Relaxed surfaces of CaCo2La2ThO8 (P4/mmm)

Miller indices refer to the conventional cell with roughly a = 4.0 Å, c = 12.2 Å. A slab's termination, or an adsorbate's site, needn't be the most stable one. Unless it was free, the lattice is the bulk crystal's, which may come from another functional.

A (001) slab (2 Ca, 4 Co, 4 La, 16 O and 2 Th atoms, net moment 0.9 μB), relaxed in r2SCAN with the first 6 atoms held:
28
Lattice="5.5622 0 0 0 5.6394 0 0 0 26.0453" pbc="T T F"
O 1.391 1.41 11.909
O 4.172 1.41 11.909
O 1.391 4.23 11.909
O 4.172 4.23 11.909
La 2.781 0 13.203
La 0 2.82 13.203
La 2.781 0 7.926
La 0 2.82 7.926
O 1.39 1.41 9.091
O 4.172 1.41 9.091
O 1.39 4.23 9.091
O 4.172 4.23 9.091
Th 0 0 10.617
Th 2.781 2.82 10.617
O 1.389 1.408 14.887
O 4.173 1.408 14.887
O 1.389 4.231 14.887
O 4.173 4.231 14.887
Co 0 0 15.134
Co 2.781 2.82 15.148
Ca 2.781 0 16.725
Ca 0 2.82 16.731
O 1.365 1.38 17.885
O 4.198 1.38 17.885
O 1.365 4.259 17.885
O 4.198 4.259 17.885
Co 0 0 18.042
Co 2.781 2.82 18.056

A (103) slab (8 Ca, 16 Co, 16 La, 64 O and 8 Th atoms), relaxed in r2SCAN:
112
Lattice="7.9209 0 0 -3.7966 17.1115 0 0 0 26.3514" pbc="T T F"
O -2.156 10.526 7.81
O -1.994 15.229 7.989
O 1.976 15.232 7.987
O -0.096 6.202 8.274
O 3.83 6.241 8.255
O -0.157 1.307 8.386
O 3.814 1.297 8.394
La -2.007 12.935 8.505
La 1.991 12.863 8.507
Co -0.87 9.626 8.649
Co 4.205 9.916 8.576
O 2.518 10.515 8.603
Ca 5.813 7.004 8.94
Ca 1.863 7.155 8.864
Th 0.009 16.134 8.939
Th 3.94 16.146 8.948
La 1.836 2.229 9.227
La 5.796 2.24 9.248
O -0.007 13.679 9.294
O 3.933 13.722 9.332
Co -0.094 4.852 9.355
Co 3.795 4.911 9.379
O 1.753 4.824 9.495
O 5.98 4.779 9.491
O 1.809 0.042 9.938
O 0.041 8.711 9.894
O 5.772 0.035 9.961
O 4.017 8.654 10.065
O -0.084 3.442 10.617
O 3.85 3.526 10.623
O -2.009 12.358 10.758
O 1.945 12.413 10.784
La 1.971 10.019 11.138
Co -0.035 7.203 11.34
Co 3.921 7.175 11.325
O 1.902 7.271 11.337
La -2.032 9.978 11.341
O -0.018 15.678 11.257
O 3.939 15.695 11.283
O 5.96 7.196 11.428
Ca 1.92 4.682 11.795
Ca 5.892 4.672 11.796
Th -0.013 13.307 11.785
Th 3.918 13.326 11.806
Co -0.134 2.229 12.101
O 1.867 2.223 12.079
Co 3.831 2.241 12.106
O 5.785 2.242 12.072
O -0.018 10.933 12.18
O 3.925 10.964 12.201
La -2.001 16.648 12.219
La 1.95 16.615 12.272
O -2.001 14.319 12.737
O -0.029 5.82 12.843
O 3.911 5.872 12.82
O 1.946 14.32 12.8
O -0.19 0.909 13.509
O 3.792 0.857 13.531
O -2.014 9.522 13.615
O 1.96 9.52 13.551
La 1.956 7.225 14.079
La 5.907 7.192 14.132
Co 3.871 4.488 14.245
O -0.02 12.877 14.151
O 3.924 12.907 14.172
Co -0.085 4.5 14.25
O 1.918 4.486 14.279
O 5.835 4.506 14.273
Th -0.012 10.515 14.545
Ca 5.782 2.047 14.557
Ca 1.81 2.057 14.555
Th 3.919 10.533 14.567
O -2.054 16.644 14.924
La -1.983 13.863 15.011
O 2.004 16.569 15.015
Co 3.941 16.637 15.011
Co -0.015 16.665 15.027
O -0.033 8.146 15.069
O 3.924 8.163 15.095
La 1.935 13.822 15.214
O 1.961 11.427 15.567
O -2.006 11.483 15.594
O 3.852 3.203 15.729
O -0.134 3.287 15.734
O -0.112 15.187 16.286
O 1.93 6.694 16.39
O 5.893 6.687 16.414
O 3.865 15.13 16.458
O 1.722 1.95 16.861
O 5.949 1.905 16.856
Co 3.908 1.817 16.972
Co -0.124 1.877 16.997
O -0.027 10.118 17.02
La 1.906 4.489 17.104
La 5.867 4.499 17.124
O 3.913 10.161 17.057
Th -0.034 7.694 17.403
Th 3.897 7.706 17.413
Ca -1.907 16.837 17.411
Ca 2.042 16.685 17.487
O 1.388 13.326 17.748
Co -3.145 14.214 17.702
La -2.008 10.905 17.847
La 1.914 10.978 17.844
Co -0.299 13.924 17.775
O -0.061 5.421 17.965
O 3.889 5.432 17.958
O 3.872 0.488 18.096
O 7.798 0.526 18.078
O 1.93 8.609 18.365
O 5.9 8.612 18.362
O -1.859 13.315 18.541

A (101) slab (6 Ca, 12 Co, 12 La, 48 O and 6 Th atoms), relaxed in r2SCAN:
84
Lattice="7.9209 0 0 -3.9058 12.9362 0 0 0 26.0944" pbc="T T F"
O -2.052 12.868 7.848
O -0.11 6.672 7.87
O 3.864 6.672 7.87
Co -0.106 12.9 7.981
O 1.909 12.886 7.96
Co 3.923 12.899 7.981
La 1.877 7.825 8.311
La -2.084 7.83 8.354
O 1.87 3.564 8.798
O 5.831 3.566 8.807
O -0.086 9.646 8.914
O 3.873 9.647 8.914
Th -0.11 4.76 9.298
Th 3.857 4.76 9.298
Ca -2.057 11.062 9.449
Ca 1.902 11.087 9.49
O 1.876 6.117 9.754
O 5.836 6.119 9.784
O -0.08 12.673 9.878
O 3.898 12.673 9.878
La 1.866 1.634 10.155
La 5.827 1.626 10.174
O -0.112 2.795 10.665
O 3.847 2.795 10.665
O 1.892 8.964 10.683
Co -0.095 9.078 10.725
Co 3.879 9.078 10.724
O -2.069 8.964 10.754
O -0.104 5.377 11.597
O 3.858 5.377 11.597
O -2.053 11.957 11.644
Co -0.078 11.941 11.653
O 1.907 11.941 11.698
Co 3.892 11.941 11.653
La 1.879 6.631 12.052
La 5.84 6.62 12.102
O 1.868 2.128 12.532
O 5.828 2.121 12.551
O -0.089 8.414 12.572
O 3.869 8.414 12.571
Th -0.109 3.437 13.047
Th 3.851 3.437 13.047
Ca -2.062 9.906 13.047
Ca 1.898 9.906 13.047
O 1.874 4.754 13.543
O -0.072 11.398 13.523
O 3.886 11.397 13.523
O 5.835 4.747 13.563
La 5.823 0.243 14.042
La 1.863 0.255 13.992
Co -0.095 7.87 14.442
O 1.889 7.87 14.396
Co 3.874 7.87 14.441
O -0.114 1.498 14.498
O 3.844 1.498 14.498
O -2.071 7.854 14.45
O -2.056 10.847 15.341
O -0.107 4.08 15.429
O 3.855 4.08 15.43
Co -0.083 10.733 15.37
Co 3.892 10.733 15.369
O 1.905 10.847 15.412
La 1.876 5.249 15.921
La 5.836 5.241 15.94
O -0.102 7.138 16.216
O 3.877 7.138 16.217
O 1.866 0.756 16.31
O 5.827 0.758 16.341
Ca -2.067 8.749 16.645
Ca 1.894 8.724 16.604
Th -0.108 2.115 16.796
Th 3.845 2.115 16.796
O -0.077 10.164 17.18
O 3.883 10.165 17.181
O 1.871 3.309 17.288
O 5.832 3.311 17.297
La -2.04 11.981 17.74
La 1.92 11.986 17.783
Co -0.126 6.912 18.114
O 1.888 6.925 18.134
Co 3.902 6.911 18.114
O 3.838 0.203 18.224
O 7.813 0.203 18.224
O -2.072 6.943 18.247

A (102) slab (8 Ca, 16 Co, 16 La, 64 O and 8 Th atoms), relaxed in r2SCAN:
112
Lattice="7.9209 0 0 0.1092 14.6422 0 0 0 28.9629" pbc="T T F"
Ca 1.764 11.43 8.298
O 3.878 5.322 8.524
O 7.821 5.331 8.548
O 1.797 9.16 8.567
O 5.834 2.02 8.697
O 1.855 2.055 8.723
O 5.891 8.945 8.72
Co 7.764 9.023 8.816
Co 3.96 9.197 8.938
O 3.612 12.627 8.899
O 0.12 12.909 8.888
La 1.907 6.337 9.212
La 5.849 6.338 9.221
Th 3.863 3.079 9.48
Th 7.796 3.108 9.493
La 5.975 14.401 9.6
La 1.936 14.509 9.648
Co 4.035 11.504 10.225
O 3.871 0.85 10.34
O 1.884 4.325 10.262
O 5.821 4.289 10.258
O 3.794 7.897 10.331
Co 7.802 11.669 10.35
O 7.762 0.899 10.383
O 7.958 7.948 10.373
O 5.929 11.732 10.492
O 1.752 11.465 10.551
Ca 5.962 9.284 11.235
Ca 1.908 9.253 11.256
O 3.831 3.148 11.848
O 7.804 3.19 11.863
O 5.892 6.912 11.871
O 3.961 10.591 11.92
O 1.857 6.853 12.029
Co 3.87 6.935 11.988
Co 7.843 6.934 12.029
O 1.958 14.39 11.993
O 5.923 14.389 11.987
O 7.777 10.532 12.17
La 1.865 4.244 12.618
La 5.801 4.241 12.606
Th 3.835 0.894 12.783
Th 7.784 0.91 12.802
La 1.947 12.207 13
La 5.91 12.24 13.008
O 1.849 2.061 13.55
O 5.81 2.075 13.551
O 3.906 5.869 13.573
Co 3.893 9.473 13.619
O 7.744 5.817 13.671
Co 7.862 9.443 13.671
O 1.999 9.517 13.68
O 5.784 9.473 13.707
O 3.916 13.31 13.715
O 7.901 13.318 13.714
Ca 1.922 7.119 14.516
Ca 5.798 7.167 14.451
O 3.834 0.976 15.247
O 7.772 0.971 15.25
O 1.966 4.813 15.255
Co 3.854 4.81 15.345
O 5.745 4.763 15.28
Co 7.812 4.827 15.279
O 7.909 8.476 15.299
O 3.833 8.417 15.388
O 1.938 12.206 15.413
O 5.9 12.233 15.41
La 1.842 2.048 15.952
La 5.803 2.079 15.965
Th 3.913 13.393 16.18
Th 7.889 13.379 16.161
La 5.877 10.057 16.337
La 1.939 10.036 16.365
O 7.9 3.76 16.792
O 5.903 7.448 16.91
Co 7.845 7.375 16.95
O 3.796 3.691 17.043
Co 3.886 7.353 16.977
O 1.939 14.539 16.974
O 5.903 14.541 16.971
O 1.872 7.362 17.124
O 3.913 11.14 17.114
O 7.866 11.101 17.101
Ca 1.812 4.986 17.741
Ca 5.879 5.05 17.694
O 6.007 2.833 18.41
O 1.828 2.553 18.47
Co 7.877 2.619 18.612
O 7.754 6.346 18.595
O 3.988 6.388 18.632
O 3.883 13.438 18.622
O 7.914 13.39 18.581
Co 3.732 2.785 18.735
O 1.936 9.995 18.712
O 5.875 9.968 18.694
La 5.928 14.421 19.317
La 1.889 14.53 19.362
Th 3.894 11.209 19.483
Th 7.882 11.18 19.471
La 5.867 7.952 19.732
La 1.924 7.95 19.768
Co 3.819 5.092 20.024
O 7.635 1.378 20.074
O 4.149 1.664 20.063
O 1.886 5.343 20.249
Co 7.932 5.267 20.153
O 5.901 12.233 20.24
O 1.922 12.269 20.266
O 5.982 5.132 20.397
O 3.897 8.968 20.44
O 7.863 8.959 20.418
Ca 5.999 2.861 20.665
